Relaxed structures: amorphous SiO2/HfO2 with an oxide layer of 75% Ga and 25% Mg

Each slab has the added oxide between SiO2 below and HfO2 above. Learned potentials melted, quenched and relaxed it. DFT then relaxed only its middle, for up to 12 steps.

A slab (Ga6Hf24Mg2O107Si24), relaxed in r2SCAN:
163
Lattice="10.5 0 0 0 10.5 0 0 0 28" pbc="T T F"
O 6.786 10.088 5.034
O 9.535 0.22 5.239
O 4.285 0.281 5.227
O 1.712 0.873 5.162
O 4.627 8.132 5.293
O 4.343 5.45 5.54
O 7.779 2.079 5.593
O 3.583 2.873 5.585
O 2.183 6.984 5.608
Si 5.308 9.598 5.644
Si 8.001 0.454 5.771
Si 3.167 1.306 5.794
O 9.868 6.897 5.918
Si 0.483 0.132 5.973
Si 3.774 6.914 6.004
O 8.024 4.979 6.184
O 0.832 9.074 6.247
Si 4.42 4.039 6.368
Si 0.841 7.464 6.396
Si 7.532 3.424 6.517
O 5.934 3.531 6.575
Si 8.569 6.41 6.807
O 7.524 7.674 7.049
O 5.565 9.463 7.241
O 7.997 10.326 7.301
O 0.487 0.898 7.42
O 3.092 1.121 7.4
O 3.866 6.94 7.649
Si 7.041 9.083 7.803
O 8.294 2.97 7.868
O 3.903 4.361 7.882
O 1.005 6.893 7.92
O 9.058 6.115 8.317
Si 1.804 0.98 8.365
Si 3.947 5.738 8.756
Si 10.246 7.041 8.945
O 9.742 8.605 8.973
O 1.431 10.118 9.239
Si 8.85 2.344 9.256
O 9.426 0.798 9.39
O 6.734 8.938 9.402
O 1.975 2.135 9.472
Si 10.335 9.987 9.614
O 2.64 5.672 9.682
O 9.995 3.344 9.78
O 5.213 5.815 9.752
O 7.534 2.333 10.182
O 0.316 6.66 10.401
Ga 0.948 2.919 10.724
Si 1.719 6.046 10.916
Si 6.158 8.735 10.922
Si 5.951 5.773 11.212
O 4.485 8.767 11.188
O 10.307 9.79 11.223
O 7.124 4.693 11.268
O 6.595 7.249 11.407
Si 7.488 3.139 11.595
O 1.374 4.628 11.659
O 2.529 7.037 11.909
O 6.801 9.827 11.887
Si 3.397 8.341 12.319
O 6.26 2.435 12.386
O 8.869 2.994 12.373
O 4.919 5.47 12.446
O 1.22 2.257 12.495
O 2.181 9.514 12.497
Si 0.49 9.332 12.569
Ga 6.517 0.767 12.916
O 0.081 7.833 12.918
Ga 1.18 3.942 13.407
Mg 1.96 0.77 13.494
Mg 9.608 1.707 13.5
O 0.102 10.405 13.73
O 4.048 8.088 13.796
O 4.992 0.378 13.973
O 7.972 0.597 14.139
O 10.137 5.577 14.05
Hf 4.374 5.006 14.26
Si 10.433 7.161 14.381
O 4.769 3.15 14.494
O 2.45 4.672 14.478
O 10.459 3.187 14.663
Ga 5.009 9.233 14.845
O 9.14 7.792 15.095
Si 9.637 4.493 15.195
O 1.26 7.453 15.214
O 6.652 8.468 15.234
O 2.409 0.955 15.34
Hf 8.515 9.646 15.325
O 8.081 4.208 15.373
Hf 4.325 1.593 15.539
O 5.487 5.572 15.892
Ga 6.441 7.096 16.451
O 4.674 10.121 16.473
O 10.304 5.088 16.599
O 10.165 10.008 16.589
O 5.844 2.126 16.953
O 3.272 2.812 16.966
Ga 1.572 7.59 16.977
Hf 1.41 0.51 17.144
Hf 7.041 4.088 17.092
O 7.607 10.1 17.112
O 0.616 2.411 17.175
O 2.598 6.017 17.224
O 8.12 2.243 17.326
O 7.732 6.061 17.259
O 2.384 9.217 17.271
Hf 1.641 4.16 17.398
Si 7.02 0.993 17.838
O 5.266 7.638 17.814
O 0.1 7.652 18.102
O 5.439 4.343 18.413
Hf 4.142 9.458 18.377
Hf 9.365 6.026 18.494
Hf 9.361 9.476 18.519
Hf 4.397 2.516 18.597
Hf 9.704 2.479 18.644
Hf 4.14 6.046 18.555
O 0.188 0.56 18.846
O 5.658 0.672 18.788
O 3.012 0.776 18.782
O 8.228 4.188 18.899
O 0.287 4.306 18.895
O 2.971 4.188 19.05
O 8.172 0.746 19.114
O 3.147 7.742 19.142
O 8.313 7.798 19.085
O 4.145 2.492 20.684
O 9.396 2.488 20.681
O 4.146 5.99 20.683
O 9.395 5.987 20.681
O 4.145 9.489 20.683
O 9.394 9.486 20.682
O 1.617 2.488 20.88
O 6.867 2.487 20.878
O 1.617 5.989 20.878
O 6.866 5.987 20.877
O 1.617 9.49 20.879
O 6.866 9.488 20.877
Hf 2.729 0.739 21.168
Hf 7.979 0.738 21.163
Hf 2.73 4.241 21.167
Hf 7.98 4.237 21.164
Hf 2.731 7.74 21.166
Hf 7.979 7.738 21.164
Hf 0.142 2.487 22.267
Hf 5.394 2.488 22.269
Hf 0.142 5.987 22.267
Hf 5.393 5.987 22.267
Hf 0.143 9.486 22.268
Hf 5.394 9.487 22.268
O 4.096 0.741 22.642
O 9.345 0.74 22.639
O 4.096 4.244 22.643
O 9.346 4.239 22.64
O 4.096 7.74 22.642
O 9.345 7.738 22.639
O 1.288 0.737 22.691
O 6.538 0.737 22.69
O 1.286 4.238 22.689
O 6.538 4.237 22.689
O 1.288 7.738 22.691
O 6.539 7.737 22.687

A slab (Ga6Hf24Mg2O107Si24), relaxed in r2SCAN:
163
Lattice="10.5 0 0 0 10.5 0 0 0 28" pbc="T T F"
O 10.209 9.089 5.102
O 7.659 10.104 5.092
O 9.969 1.146 5.189
O 5.818 1.536 5.207
O 5.078 9.391 5.167
O 4.571 6.675 5.283
O 2.568 8.235 5.302
O 1.618 2.688 5.452
Si 9.177 10.267 5.622
Si 6.171 0 5.668
O 4.926 4.071 5.654
O 2.42 5.132 5.693
O 7.561 3.459 5.841
Si 4.148 8.184 5.756
Si 1.2 8.951 5.816
O 1.77 10.483 5.828
Si 0.911 1.338 5.958
Si 6.017 2.934 6.046
Si 4.015 5.354 6.071
Si 1.333 4.062 6.287
O 10.188 4.301 6.294
Si 8.727 3.839 6.931
O 0.701 8.116 7.12
O 6.209 0.022 7.298
O 9.097 10.41 7.262
O 4.386 8.223 7.379
O 0.667 1.459 7.558
O 5.759 2.565 7.617
O 4.184 5.686 7.68
O 1.819 3.884 7.808
O 8.077 5.046 7.792
O 8.884 2.545 7.904
Si 9.695 1.157 8.148
Si 5.887 1.155 8.408
Si 4.749 7.035 8.439
O 6.361 6.863 8.649
Si 0.97 7.788 8.655
O 1.274 6.216 8.873
O 4.424 0.848 9.016
O 2.285 8.699 9.008
Si 7.435 5.736 9.113
Si 1.556 4.65 9.222
O 6.989 1.281 9.57
O 9.554 0.864 9.719
O 10.451 8.327 9.802
O 8.653 6.328 9.949
O 4.076 7.123 9.902
O 2.877 4.405 10.133
O 0.332 4.142 10.159
O 6.604 4.772 10.174
Si 3.13 8.35 10.337
Si 3.908 0.571 10.515
Si 8.262 1.49 10.536
O 2.38 0.994 10.718
O 4.109 9.49 10.842
O 8.66 3.011 10.903
Si 0.459 8.549 11.336
O 4.985 1.21 11.507
Si 10.002 3.715 11.503
O 2.011 8.085 11.5
Si 3.258 4.524 11.683
Si 6.171 4.761 11.723
Ga 8.713 6.52 11.716
O 8.063 0.713 11.918
O 4.664 5.347 11.87
O 0.12 10.056 11.858
Ga 1.226 1.055 12.089
O 7.537 8.067 12.062
O 9.978 7.754 12.342
O 0.361 2.672 12.43
O 3.542 3.098 12.435
O 6.198 3.303 12.404
O 9.494 4.939 12.468
O 2.228 5.371 12.581
Si 4.957 2.285 12.679
O 7.059 5.712 12.727
Hf 8.647 9.603 12.825
Hf 6.45 7.653 13.703
O 1.763 0.894 13.812
O 5.164 1.562 14.073
O 6.813 9.565 14.082
O 4.585 7.296 14.226
Hf 3.083 5.815 14.318
Mg 8.204 5.061 14.363
O 9.566 9.677 14.512
Mg 1.183 2.586 14.739
O 4.307 4.443 14.831
O 7.655 6.901 15.079
O 1.624 4.592 15.237
Ga 2.426 0.174 15.325
Hf 5.815 0.442 15.54
O 4.004 9.796 15.487
O 9.619 4.408 15.614
O 7.098 3.974 15.74
O 2.652 7.119 15.813
O 10.187 1.819 15.94
O 7.751 0.92 16.143
O 2.46 1.828 16.142
Ga 4.403 7.934 16.139
Si 0.478 4.992 16.279
Hf 9.614 10.368 16.29
O 1.155 9.726 16.424
Hf 8.52 2.802 16.522
Hf 5.19 4.156 16.509
O 5.202 2.027 16.723
O 0.275 6.573 16.716
O 5.454 6.313 16.785
O 5.955 9.018 16.785
Hf 7.259 7.229 17.112
Hf 1.706 8.045 17.308
O 8.7 8.744 17.295
O 0.681 4.449 17.841
Hf 3.251 2.054 17.916
O 3.587 8.268 17.937
O 3.84 3.939 17.953
O 8.367 5.923 18.073
O 8.947 3.086 18.392
O 9.541 0.286 18.466
O 4.012 0.456 18.748
Hf 10.172 5.932 18.713
Hf 5.13 9.434 18.731
O 1.512 1.483 18.886
Ga 10.26 1.914 18.892
Ga 8.162 9.624 18.893
O 6.731 0.25 19.125
O 0.972 7.47 19.085
O 6.829 7.99 19.104
O 0.064 2.346 20.778
O 5.315 2.349 20.782
O 0.069 5.849 20.78
O 5.318 5.847 20.781
O 5.318 9.35 20.782
O 0.067 9.351 20.781
O 2.593 2.348 20.98
O 7.843 2.347 20.977
O 2.596 5.846 20.978
O 7.846 5.848 20.975
O 2.596 9.348 20.978
O 7.844 9.348 20.985
Hf 1.482 0.597 21.263
Hf 6.732 0.598 21.267
Hf 1.482 4.098 21.265
Hf 6.731 4.098 21.264
Hf 1.484 7.597 21.264
Hf 6.733 7.597 21.266
Hf 4.067 2.347 22.369
Hf 9.319 2.346 22.365
Hf 4.07 5.846 22.368
Hf 9.318 5.846 22.366
Hf 4.069 9.348 22.367
Hf 9.322 9.346 22.369
O 0.117 0.599 22.738
O 5.366 0.599 22.74
O 0.114 4.097 22.735
O 5.365 4.096 22.738
O 0.116 7.599 22.737
O 5.366 7.596 22.738
O 2.924 0.598 22.791
O 8.176 0.599 22.793
O 2.923 4.098 22.793
O 8.174 4.098 22.788
O 2.926 7.598 22.79
O 8.175 7.595 22.792

A slab (Ga6Hf24Mg2O107Si24), relaxed in r2SCAN:
163
Lattice="10.5 0 0 0 10.5 0 0 0 29" pbc="T T F"
O 7.376 3.233 5.226
O 6.539 0.26 5.635
Si 7.037 1.801 6.012
O 9.09 5.178 6.127
O 6.461 5.6 6.181
Si 7.638 4.477 6.267
O 8.537 1.467 6.539
O 4.227 7.091 6.64
O 10.352 9.984 6.596
O 6.605 8.215 6.699
O 0.634 2.072 6.82
O 5.668 2.308 6.751
O 10.481 7.232 6.855
Si 6.073 9.755 6.851
Si 5.798 6.813 7.01
O 4.453 9.65 6.988
Si 9.944 0.983 7.126
O 2.06 8.692 7.121
O 3.15 3.108 7.217
O 0.946 4.693 7.228
Si 10.15 5.696 7.252
Si 0.469 8.68 7.372
Si 3.575 8.362 7.458
Si 1.544 3.213 7.557
O 7.687 3.846 7.765
Si 4.573 2.698 7.877
O 6.627 10.364 8.267
O 5.784 6.479 8.617
O 9.738 0.863 8.726
O 9.519 5.755 8.745
O 4.537 1.378 8.833
O 5.279 3.87 8.792
O 3.736 7.984 9.047
O 0.088 8.867 8.954
O 1.504 2.949 9.145
Si 6.876 3.673 9.15
Si 5.978 0.838 9.399
O 6.951 2.119 9.663
Si 4.696 6.896 9.751
Si 10.416 10.264 9.779
O 1.41 0.443 10.027
Si 8.714 5.86 10.143
O 7.618 4.628 10.22
O 7.798 7.202 10.34
Si 1.461 2 10.422
O 3.911 5.678 10.479
O 5.724 0.011 10.739
O 5.401 7.637 11.08
O 9.712 10.029 11.156
O 0.103 2.352 11.297
O 2.715 2.286 11.419
O 9.653 6.027 11.412
O 2.509 7.637 11.46
Si 2.869 6.055 11.696
Si 6.952 7.528 11.657
O 1.726 4.963 11.804
O 7.356 9.027 12.21
Si 6.16 10.198 12.243
Ga 3.84 8.24 12.566
Ga 0.158 5.317 12.659
Si 10.267 2.515 12.85
O 6.7 1.077 12.908
O 6.954 6.483 12.888
Mg 9.358 9.75 12.949
Si 2.681 2.051 13.006
O 4.959 9.544 13.059
O 2.535 0.438 13.194
O 3.624 6.284 13.205
O 9.67 3.905 13.32
O 9.271 1.353 13.42
O 1.225 2.572 13.656
O 3.883 2.778 13.761
Si 7.766 1.209 14.123
O 2.771 8.509 14.101
O 0.843 5.752 14.348
O 0.383 9.522 14.302
Si 1.986 9.915 14.29
Si 6.881 6.071 14.49
O 7.914 10.149 14.586
Ga 2.419 6.732 14.727
O 5.734 4.973 14.871
O 8.266 5.356 14.939
O 7.367 2.313 15.208
O 6.663 7.463 15.299
Hf 4.273 3.779 15.416
Hf 0.908 4.105 15.626
O 2.138 10.455 15.806
Ga 8.239 3.804 15.882
O 2.903 5.254 15.893
O 2.333 2.804 15.971
O 9.413 7.723 16.105
Hf 7.718 8.916 16.155
O 9.885 2.995 16.262
O 1.794 7.604 16.346
Hf 0.393 9.193 16.434
O 4.765 2.509 16.858
O 9.209 10.179 16.921
Hf 2.624 1.414 17.375
O 8.101 4.832 17.521
O 0.642 5.189 17.456
O 6.699 10.073 17.495
O 4.543 6.527 17.712
Ga 5.885 1.291 17.762
Hf 9.421 6.47 17.758
O 0.929 0.255 17.889
O 4.23 0.322 17.925
Mg 9.45 1.43 17.93
Hf 2.623 6.539 17.912
O 7.727 7.662 18.178
O 7.349 2.244 18.324
O 0.113 8.023 18.392
O 1.994 2.749 18.675
Ga 6.036 6.701 18.685
O 2.664 8.318 18.943
O 9.682 2.895 19.301
Hf 7.909 3.922 19.346
Hf 0.804 4.112 19.378
Hf 7.492 9.483 19.362
Hf 0.866 9.531 19.476
Hf 4.203 9.516 19.453
O 9.486 5.508 19.702
O 2.228 5.585 19.681
O 5.805 8.249 19.667
O 6.379 5.304 19.759
O 9.405 10.358 19.764
O 6.018 0.269 19.872
O 2.529 0.152 19.957
O 0.755 4.226 21.511
O 4.249 4.227 21.51
O 7.752 4.231 21.505
O 0.75 9.477 21.508
O 4.258 9.479 21.506
O 7.748 9.479 21.508
O 0.751 1.502 21.708
O 4.255 1.502 21.701
O 7.752 1.507 21.692
O 0.755 6.752 21.703
O 4.252 6.754 21.699
O 7.752 6.755 21.701
Hf 2.502 0.39 21.991
Hf 6.004 0.387 21.99
Hf 9.5 0.39 21.992
Hf 2.503 5.637 21.995
Hf 6.001 5.639 21.99
Hf 9.502 5.641 21.991
Hf 0.752 2.975 23.095
Hf 4.254 2.972 23.093
Hf 7.752 2.973 23.087
Hf 0.752 8.223 23.091
Hf 4.254 8.223 23.09
Hf 7.751 8.224 23.092
O 2.504 1.824 23.518
O 6.007 1.823 23.515
O 9.497 1.826 23.518
O 2.502 4.265 23.469
O 6.001 4.264 23.461
O 9.501 4.267 23.462
O 2.504 7.076 23.519
O 6.001 7.073 23.518
O 9.502 7.075 23.517
O 2.502 9.517 23.46
O 6.001 9.516 23.466
O 9.497 9.517 23.463

A slab (Ga6Hf24Mg2O107Si24), relaxed in r2SCAN:
163
Lattice="10.5 0 0 0 10.5 0 0 0 29" pbc="T T F"
O 6.931 1.698 5.416
O 6.355 4.455 5.645
O 7.755 9.486 5.64
O 8.863 3.273 5.765
O 6.727 7.056 5.915
O 9.401 7.14 6.003
Si 7.271 3.165 6.06
Si 6.895 0.259 6.217
O 5.298 10.439 6.219
O 0.881 2.665 6.253
O 4.234 6.1 6.33
Si 8.002 7.991 6.301
Si 5.842 5.8 6.46
O 1.516 6.285 6.468
O 3.029 1.208 6.837
Si 10.006 3.238 6.902
O 3.01 3.944 6.86
Si 10.464 6.344 7.009
Si 2.876 5.554 7.053
Si 2.219 2.569 7.171
O 10.113 4.796 7.348
Si 4.367 0.51 7.423
O 7.133 3.147 7.672
O 7.339 0.576 7.776
O 8.03 8.326 7.886
O 6.109 5.636 8.048
O 9.803 2.257 8.22
O 5.075 1.674 8.325
O 10.271 7.116 8.433
O 4.183 9.731 8.385
Si 6.678 1.872 8.543
O 2.779 5.827 8.653
O 1.797 2.549 8.751
Si 8.895 7.682 9.091
Si 0.415 1.991 9.375
Si 6.566 5.652 9.581
O 7.931 6.504 9.667
O 0.806 0.454 9.755
Si 4.283 9.294 9.936
Si 3.56 6.314 10.04
O 6.992 1.697 10.066
O 3.451 7.922 10.105
O 5.158 6.095 10.251
O 8.681 8.811 10.27
O 6.972 4.325 10.406
O 5.861 9.186 10.421
O 10.476 2.792 10.713
O 3.389 10.374 10.748
Si 1.809 0.126 11.021
Si 7.341 9.144 11.158
O 2.895 5.641 11.361
Si 7.047 1.545 11.656
O 1.108 9.336 11.683
O 7.577 0.054 11.926
O 1.822 1.477 11.922
Si 7.566 4.228 11.93
O 8.057 2.692 12.145
Si 0.683 2.615 12.171
O 8.714 5.274 12.184
O 5.638 1.851 12.404
O 7.281 8.072 12.381
O 1.288 4.044 12.648
Si 2.714 4.813 12.744
O 0.329 7.024 12.862
O 3.82 3.659 12.968
O 6.317 4.382 12.977
Si 0.978 8.472 13.041
Si 5.303 3.158 13.338
O 10.251 2.047 13.356
Ga 9.684 5.818 13.567
O 2.455 8.431 13.69
Si 7.137 7.892 13.96
O 10.476 9.342 14.039
O 2.783 5.765 14.084
O 5.732 7.228 14.329
O 2.162 0.69 14.575
O 8.38 6.99 14.589
Hf 0.307 0.82 14.751
Hf 3.858 7.695 14.801
O 5.537 2.755 14.881
O 9.96 4.626 14.884
O 7.382 9.234 14.915
O 4.343 9.601 15.487
Hf 9.563 8.32 15.747
Ga 1.884 5.91 15.763
O 0.48 7.061 15.871
Ga 3.031 0.269 16.071
Ga 6.088 9.636 16.181
O 9.827 10.258 16.232
O 3.246 6.935 16.446
O 0.511 2.09 16.509
Ga 5.203 2.301 16.542
Hf 10.017 3.982 16.693
O 1.607 4.413 16.738
O 3.424 1.976 16.811
Mg 7.209 6.543 16.997
O 5.847 0.635 17.22
O 5.985 8.119 17.153
O 8.525 5.169 17.412
O 8.742 7.893 17.545
O 1.9 10.37 17.454
O 8.828 2.438 17.602
Hf 10.085 0.728 17.955
Hf 2.071 2.856 18.049
O 5.7 3.143 18.067
O 5.686 5.872 18.128
O 8.402 10.454 18.482
Ga 7.442 2.778 18.679
O 0.201 4.271 18.788
Hf 5.341 7.725 19.017
O 3.198 4.071 19.096
O 3.972 9.247 19.109
Hf 5.48 0.342 19.309
O 0.987 1.593 19.289
O 0.186 9.566 19.309
Hf 9.021 5.401 19.372
Hf 8.733 8.771 19.379
Hf 2.157 10.201 19.406
Hf 5.144 4.637 19.459
Mg 1.808 5.576 19.493
O 6.591 9.208 19.618
O 3.656 1.243 19.773
O 7.317 4.24 19.769
O 7.502 6.933 19.797
O 6.956 1.529 19.909
O 3.838 6.52 19.864
O 0.016 6.739 19.859
O 1.936 0.177 21.484
O 5.439 0.178 21.483
O 8.934 0.171 21.481
O 1.931 5.426 21.482
O 5.437 5.428 21.479
O 8.94 5.421 21.48
O 1.937 2.702 21.672
O 5.436 2.704 21.67
O 8.936 2.697 21.676
O 8.938 7.949 21.672
O 1.937 7.952 21.673
O 5.436 7.954 21.671
Hf 0.187 1.583 21.965
Hf 3.686 1.587 21.965
Hf 7.185 1.584 21.966
Hf 0.186 6.832 21.966
Hf 3.685 6.838 21.962
Hf 7.185 6.835 21.96
Hf 1.936 4.17 23.064
Hf 5.436 4.171 23.061
Hf 8.936 4.169 23.064
Hf 1.937 9.419 23.065
Hf 5.437 9.42 23.064
Hf 8.936 9.418 23.064
O 0.184 0.209 23.436
O 3.687 0.212 23.435
O 7.187 0.211 23.44
O 0.184 5.46 23.441
O 3.685 5.462 23.432
O 7.186 5.463 23.432
O 0.188 3.018 23.491
O 3.687 3.021 23.49
O 7.183 3.021 23.491
O 0.187 8.268 23.492
O 3.687 8.27 23.492
O 7.185 8.27 23.487

A slab (Ga6Hf24Mg2O107Si24), relaxed in r2SCAN:
163
Lattice="10.5 0 0 0 10.5 0 0 0 29" pbc="T T F"
O 0.493 5.216 5.458
O 2.573 7.153 5.646
O 10.473 7.84 5.901
O 10.097 2.412 6.061
Si 1.056 6.641 6.083
O 5.292 7.533 6.165
O 3.752 9.564 6.198
O 7.954 8.522 6.311
Si 0.107 3.94 6.45
O 7.368 5.939 6.525
Si 3.743 7.962 6.498
O 5.491 1.182 6.664
Si 6.806 7.455 6.781
O 10.063 10.273 6.788
O 2.925 1.389 6.937
Si 9.496 8.738 6.853
Si 4.159 0.345 7.09
O 8.011 1.134 7.198
Si 9.605 1.288 7.17
O 1.523 3.655 7.154
O 6.892 3.44 7.318
O 9.396 4.462 7.387
Si 6.64 1.864 7.595
Si 7.82 4.749 7.551
O 1.114 6.364 7.675
Si 2.595 2.684 7.827
O 3.906 3.559 8.146
O 3.295 7.754 8.062
O 6.683 7.696 8.393
O 9.544 8.254 8.414
O 5.128 5.672 8.614
O 4.412 10.347 8.626
O 10.08 1.79 8.664
Si 2.109 6.927 8.807
O 7.615 5.301 9.069
O 6.284 1.548 9.161
O 2.072 2.208 9.263
Si 4.027 4.717 9.267
Si 6.416 6.373 9.277
O 2.678 5.611 9.52
Si 5.485 0.289 9.735
O 1.293 8.031 9.702
Si 10.175 8.008 9.875
Si 0.587 2.046 9.952
O 6.598 9.659 10.118
O 9.256 9.066 10.715
O 4.436 4.321 10.795
O 9.992 6.661 10.757
O 6.151 6.798 10.79
O 0.47 3.407 10.855
O 4.673 0.755 10.984
O 0.176 0.927 11.113
Si 7.796 9.583 11.16
O 8.098 0.515 11.823
Si 6.857 6.891 12.21
Ga 4.05 5.211 12.338
Si 9.742 6.366 12.334
Si 4.143 0.315 12.426
Si 9.579 0.976 12.365
O 8.161 6.012 12.376
O 7.298 8.497 12.369
O 3.537 9.342 12.439
Si 0.253 3.516 12.477
O 2.959 1.389 12.664
O 3.133 6.666 12.654
O 9.479 2.54 12.825
O 0.006 5.057 12.815
O 5.794 6.217 13.245
O 10.023 7.562 13.407
O 5.346 0.593 13.453
O 1.417 3.086 13.496
O 9.777 10.49 13.648
Si 2.929 2.551 13.747
O 3.863 3.922 13.672
Ga 3.487 8.071 13.752
Mg 8.416 8.924 13.997
O 7.233 4.481 14.751
Si 6.338 5.809 14.828
O 7.327 7.063 15.128
O 3.548 2.043 15.175
O 2.393 7.377 15.218
O 4.446 8.917 15.204
Hf 0.394 7.604 15.318
O 7.079 9.75 15.291
Hf 5.521 0.392 15.386
Ga 10.066 0.175 15.571
O 4.878 5.712 15.586
O 10.05 1.987 15.813
Ga 3.8 3.94 15.809
O 9.306 8.858 15.78
O 6.961 1.903 15.906
Hf 8.324 3.283 15.914
O 10.483 5.844 15.92
O 1.152 9.73 15.931
O 1.961 3.86 16.294
Ga 7.465 8.379 16.455
Hf 3.897 7.518 16.678
O 4.724 3.56 17.331
O 5.814 7.647 17.289
O 5.234 0.569 17.418
O 10.054 3.852 17.535
O 7.511 3.994 17.549
Hf 1.167 5.355 17.525
Hf 0.99 2.345 17.628
O 0.628 7.563 17.627
O 10.191 0.456 17.789
O 3.101 5.958 17.781
Mg 6.254 2.331 17.86
Hf 1.292 9.559 17.921
O 3.238 8.949 18.018
O 8.075 8.38 18.239
O 2.307 0.855 18.347
O 2.054 3.73 18.765
Hf 4.196 0.232 18.992
Hf 3.966 4.158 19.034
O 7.879 2.09 19.133
Hf 8.809 4.028 19.109
Hf 6.389 7.346 19.148
Hf 9.623 7.414 19.108
Ga 9.241 0.91 19.326
O 8.027 6.031 19.289
O 0.069 5.621 19.428
O 4.917 2.232 19.534
O 10.482 2.324 19.571
O 5.28 5.718 19.57
O 0.086 9.162 19.616
O 5.487 9.182 19.628
O 4.018 0.47 21.225
O 9.269 0.467 21.221
O 4.018 3.974 21.227
O 9.27 3.968 21.217
O 4.018 7.47 21.228
O 9.267 7.467 21.218
O 1.298 0.466 21.424
O 6.548 0.466 21.411
O 1.3 3.965 21.421
O 6.549 3.966 21.412
O 1.299 7.468 21.423
O 6.545 7.464 21.419
Hf 0.186 2.216 21.706
Hf 5.433 2.216 21.702
Hf 0.186 5.716 21.703
Hf 5.431 5.714 21.71
Hf 0.185 9.216 21.706
Hf 5.433 9.216 21.705
Hf 2.772 0.466 22.812
Hf 8.019 0.464 22.803
Hf 2.771 3.966 22.814
Hf 8.021 3.964 22.802
Hf 2.771 7.466 22.814
Hf 8.022 7.463 22.804
O 1.626 2.216 23.238
O 4.068 2.22 23.179
O 6.875 2.214 23.226
O 9.317 2.219 23.177
O 1.625 5.717 23.233
O 4.068 5.717 23.189
O 6.876 5.712 23.232
O 9.317 5.714 23.174
O 1.627 9.217 23.237
O 4.07 9.219 23.183
O 6.877 9.217 23.227
O 9.318 9.213 23.177

A slab (Ga6Hf24Mg2O107Si24), relaxed in r2SCAN:
163
Lattice="10.5 0 0 0 10.5 0 0 0 28" pbc="T T F"
O 1.396 0.926 5.02
O 4.021 1.155 5.062
O 2.792 8.955 5.067
O 6.609 2.054 5.215
O 0.823 3.657 5.325
Si 2.76 0.124 5.48
O 9.337 1.757 5.467
O 4.261 6.503 5.517
O 4.731 3.863 5.59
Si 0.438 2.083 5.71
Si 5.057 2.26 5.748
O 1.676 6.366 5.914
Si 2.963 7.455 5.898
O 9.622 5.495 6.127
Si 7.914 2.068 6.221
Si 0.707 5.04 6.264
Si 5.08 5.308 6.315
O 6.716 5.609 6.328
O 8.079 3.522 6.925
Si 8.201 5.135 6.897
O 2.84 0.066 7.099
O 0.707 1.94 7.292
O 7.493 1.018 7.411
O 5.08 1.998 7.361
O 3.342 8.028 7.375
O 5.368 9.921 7.674
O 1.086 4.467 7.776
O 4.499 5.243 7.844
Si 3.788 9.513 7.868
Si 6.01 0.874 8.09
O 8.447 5.785 8.354
Si 0.792 3.009 8.495
O 9.863 2.948 9.253
Si 4.878 5.267 9.405
O 3.428 9.829 9.421
O 1.9 2.933 9.648
O 6.394 4.729 9.56
O 6.234 0.801 9.684
Si 7.802 5.468 9.795
O 4.814 6.736 10.062
O 3.932 4.323 10.276
O 8.248 9.532 10.421
O 10.153 7.528 10.478
O 1.477 5.469 10.6
O 7.667 6.881 10.564
Si 9.248 2.977 10.74
Si 2.392 4.118 10.669
O 2.102 8.079 10.732
Si 7.373 0.382 10.776
O 8.274 1.719 10.905
O 8.564 4.479 10.865
Si 3.129 9.303 10.911
Si 8.723 8.081 11.011
Si 1.041 6.952 11.203
Si 4.735 7.177 11.632
O 4.537 8.792 11.55
O 10.328 2.874 11.912
O 2.532 10.422 11.949
O 2.363 3.447 12.144
O 6.656 0.068 12.177
O 3.485 6.611 12.491
O 5.899 6.656 12.634
O 8.604 7.935 12.624
O 0.738 6.846 12.767
Mg 7.767 6.043 12.883
Si 1.044 3.024 12.956
O 0.238 9.676 13.103
Si 1.605 10.436 13.287
Si 6.563 0.398 13.742
O 1.258 1.53 13.681
Ga 10.149 8.008 13.728
O 5.059 1.091 14.046
O 7.646 1.61 13.958
O 7.669 4.4 14.102
O 0.685 3.947 14.178
O 4.409 4.43 14.223
Hf 4.391 6.346 14.255
O 9.406 6.245 14.501
O 6.592 9.636 14.716
O 2.448 9.928 14.65
Ga 4.801 2.845 14.781
Si 7.805 2.973 14.838
Ga 0.579 5.515 15.08
O 2.225 6.388 15.11
O 6.272 6.67 15.23
Ga 3.93 0.283 15.368
O 4.205 8.04 15.498
O 0.166 8.351 15.506
Mg 0.369 1.794 15.55
Ga 7.944 5.966 15.6
O 9.145 2.833 15.727
O 3.495 2.06 15.8
O 6.408 2.913 15.777
Hf 2.203 8.069 16.146
Hf 6.153 8.466 16.37
O 1.099 3.209 16.691
O 8.094 7.528 16.743
O 0.242 0.296 16.881
O 4.601 10.079 16.915
O 0.21 5.581 16.98
Ga 2.812 3.149 17.232
O 7.839 4.948 17.172
O 7.686 9.943 17.208
Hf 9.603 8.951 17.273
O 4.305 4.277 17.419
Hf 9.775 3.682 17.647
O 2.954 7.016 17.749
Hf 6.299 3.502 17.77
O 0.974 8.299 17.856
O 8.035 2.528 18.138
O 5.879 7.213 18.145
O 2.76 1.786 18.437
O 5.669 1.844 18.553
Hf 4.211 5.907 18.727
Hf 0.78 6.445 18.738
Hf 7.779 6.406 18.716
Hf 4.24 0.391 18.798
Hf 7.605 0.656 18.777
Hf 0.888 0.773 18.758
O 10.483 2.448 18.935
O 9.402 7.547 18.896
O 9.523 5.024 19.221
O 9.494 10.237 19.167
O 6.127 4.883 19.256
O 2.396 5.053 19.275
O 2.515 9.979 19.322
O 6.011 9.97 19.343
O 0.757 0.814 20.911
O 4.267 0.814 20.913
O 7.757 0.814 20.914
O 0.761 6.065 20.911
O 4.265 6.062 20.912
O 7.759 6.064 20.912
O 0.761 3.534 21.1
O 4.263 3.533 21.102
O 7.765 3.534 21.104
O 0.757 8.785 21.115
O 4.261 8.784 21.112
O 7.755 8.783 21.113
Hf 2.513 4.648 21.389
Hf 9.513 4.648 21.391
Hf 6.014 4.651 21.389
Hf 2.509 9.896 21.396
Hf 6.009 9.901 21.401
Hf 9.506 9.897 21.398
Hf 0.759 2.061 22.494
Hf 4.261 2.062 22.496
Hf 7.761 2.062 22.498
Hf 0.758 7.307 22.501
Hf 4.26 7.308 22.501
Hf 7.756 7.308 22.502
O 2.509 0.762 22.868
O 6.01 0.766 22.877
O 9.507 0.762 22.87
O 2.51 3.204 22.914
O 6.012 3.208 22.916
O 9.514 3.206 22.92
O 2.509 6.009 22.867
O 6.01 6.011 22.871
O 9.51 6.011 22.869
O 2.509 8.451 22.923
O 6.006 8.455 22.93
O 9.505 8.452 22.925
